Relaxed structures: I4/mmm In(101) on P-3m1 Co2AlSi2(0001)

4 cells of In(101) on 3 of Co2AlSi2(0001), with [1-1-1] along [1-100]; the film is strained by +1.7% and +1.1% in the plane and −2.2% along its normal. The learned potential PET-MAD placed the film on the substrate, for up to three pairs of terminations. DFT then relaxed up to 6 Å on each side of the interface, with the rest of the substrate held and the rest of the film rigid, and the same atoms of each slab alone.

The interface (Al9Co18In20Si18), relaxed in r2SCAN+rVV10:
65
Lattice="0 6.7271 0 -5.8258 -3.3635 0 0 0 38.4" pbc="T T F"
Si -1.942 -1.116 6.67
Si -3.884 2.247 6.67
Si 0 2.247 6.67
Co -3.882 -2.237 7.414
Co -5.824 1.126 7.414
Co -1.94 1.126 7.414
Al -3.884 0.006 8.083
Al 0 0.006 8.083
Al -1.942 3.369 8.083
Co -1.942 -1.116 8.958
Co -3.884 2.248 8.958
Co 0 2.248 8.958
Si -3.884 -2.237 9.749
Si -1.942 1.126 9.749
Si 0 4.49 9.749
Si -1.943 -1.119 11.184
Si -3.885 2.244 11.184
Si -0.001 2.244 11.184
Co -3.884 -2.242 12.021
Co -1.942 1.121 12.021
Co 0 4.485 12.021
Al -3.884 0 12.762
Al 0 0 12.762
Al -1.942 3.363 12.762
Co -1.942 -1.121 13.503
Co -3.884 2.242 13.503
Co 0 2.242 13.503
Si -3.885 -2.242 14.35
Si -1.942 1.122 14.351
Si -0.002 4.485 14.352
Si -5.825 -1.122 15.758
Si -3.883 2.241 15.756
Si -1.94 5.603 15.756
Co -1.937 1.117 16.586
Co -3.882 4.483 16.585
Co 0 4.481 16.59
Al -3.888 -0.001 17.353
Al -1.936 3.364 17.355
Al 0 6.72 17.355
Co -5.825 -1.123 18.122
Co -1.944 -1.122 18.118
Co -3.885 2.238 18.107
Si -3.894 -2.246 18.858
Si -5.806 1.118 18.904
Si -1.953 1.11 18.86
In -2.22 -0.991 20.771
In -0.054 1.742 20.79
In -3.316 2.595 20.777
In -5.592 1.086 21.795
In -3.49 -0.698 23.553
In -0.502 0.926 23.76
In -3.613 2.489 23.885
In -1.072 4.166 24.311
In -3.038 0.86 26.659
In -0.126 2.542 26.659
In -3.038 4.223 26.659
In -0.126 5.905 26.659
In -4.989 -2.499 29.225
In -2.076 -0.817 29.225
In -4.989 0.865 29.225
In -2.076 2.546 29.225
In -4.023 -0.802 31.882
In -1.11 0.88 31.882
In -4.023 2.562 31.882
In -1.11 4.244 31.882

The strained slab of I4/mmm In(101) alone (In20), relaxed in r2SCAN+rVV10:
20
Lattice="0 6.7271 0 -5.8258 -3.3635 0 0 0 24" pbc="T T F"
In -4.982 -2.599 6.784
In -2.069 -0.917 6.784
In -4.982 0.765 6.784
In -2.069 2.446 6.784
In -4.026 -0.92 9.413
In -1.113 0.762 9.413
In -4.026 2.444 9.413
In -1.113 4.126 9.413
In -3.06 0.782 11.992
In -0.147 2.464 11.992
In -3.06 4.145 11.992
In -0.147 5.827 11.992
In -5.011 -2.577 14.558
In -2.098 -0.895 14.558
In -5.011 0.787 14.558
In -2.098 2.468 14.558
In -4.045 -0.88 17.215
In -1.132 0.802 17.215
In -4.045 2.484 17.215
In -1.132 4.166 17.215
